Relaxed crystal structures

KCdF3 (Pm-3m), relaxed in PBE0:
{"group": "Pm-3m", "cell": {"a": 4.412}, "sites": [["K", "1a", 0, 0, 0], ["Cd", "1b", 0.5, 0.5, 0.5], ["F", "3c", 0, 0.5, 0.5]]}

KIF4 (I4/mcm), relaxed in PBE0:
{"group": "I4/mcm", "cell": {"a": 6.432, "c": 11.564}, "sites": [["K", "4a", 0, 0, 0.25], ["I", "4d", 0, 0.5, 0], ["F", "16l", 0.1561, 0.6561, 0.1251]]}

KBiF6 (I4/m), relaxed in PBE0:
{"group": "I4/m", "cell": {"a": 6.587, "c": 9.314}, "sites": [["Bi", "2a", 0, 0, 0], ["K", "2b", 0, 0, 0.5], ["F", "4e", 0, 0, 0.2135], ["F", "8h", 0.22, 0.207, 0]]}

KAtF6 (Fm-3m), relaxed in PBE0:
{"group": "Fm-3m", "cell": {"a": 9.426}, "sites": [["K", "4a", 0, 0, 0], ["At", "4b", 0.5, 0.5, 0.5], ["F", "24e", 0.2831, 0, 0]]}

KTeF5 (I4mm), relaxed in PBE0:
{"group": "I4mm", "cell": {"a": 6.391, "c": 9.308}, "sites": [["Te", "2a", 0, 0, 0], ["K", "2a", 0, 0, 0.4845], ["F", "2a", 0, 0, 0.2018], ["F", "8c", 0.2145, 0.2145, 0.033]]}

KSeF5 (I4mm), relaxed in PBE0:
{"group": "I4mm", "cell": {"a": 6.225, "c": 9.389}, "sites": [["Se", "2a", 0, 0, 0], ["K", "2a", 0, 0, 0.4716], ["F", "2a", 0, 0, 0.1837], ["F", "8c", 0.2079, 0.2079, 0.0203]]}

KAtF4 (I4/mcm), relaxed in PBE0:
{"group": "I4/mcm", "cell": {"a": 6.419, "c": 11.892}, "sites": [["K", "4a", 0, 0, 0.25], ["At", "4d", 0, 0.5, 0], ["F", "16l", 0.1626, 0.6626, 0.1266]]}

KIF6 (Fm-3m), relaxed in PBE0:
{"group": "Fm-3m", "cell": {"a": 9.322}, "sites": [["K", "4a", 0, 0, 0], ["I", "4b", 0.5, 0.5, 0.5], ["F", "24e", 0.2875, 0, 0]]}

KIF4 (P4/mmm), relaxed in PBE0:
{"group": "P4/mmm", "cell": {"a": 5.81, "c": 3.921}, "sites": [["K", "1a", 0, 0, 0], ["I", "1d", 0.5, 0.5, 0.5], ["F", "4k", 0.2542, 0.2542, 0.5]]}

KIF4 (P4/mbm), relaxed in PBE0:
{"group": "P4/mbm", "cell": {"a": 6.347, "c": 5.978}, "sites": [["K", "2a", 0, 0, 0], ["I", "2c", 0, 0.5, 0.5], ["F", "8k", 0.1574, 0.6574, 0.2567]]}

KIF4 (C2/m), relaxed in PBE0:
{"group": "C2/m", "cell": {"a": 6.628, "b": 6.633, "c": 5.787, "beta": 101.34}, "sites": [["K", "2a", 0, 0, 0], ["I", "2d", 0.5, 0, 0.5], ["F", "8j", 0.3624, 0.2101, 0.2679]]}

KIF4 (P2/c), relaxed in PBE0:
{"group": "P2/c", "cell": {"a": 4.681, "b": 4.678, "c": 11.537, "beta": 97.96}, "sites": [["K", "2e", 0, 0.0958, 0.25], ["I", "2b", 0.5, 0.5, 0], ["F", "4g", 0.1627, 0.6145, 0.3796], ["F", "4g", 0.5792, 0.1857, 0.3882]]}
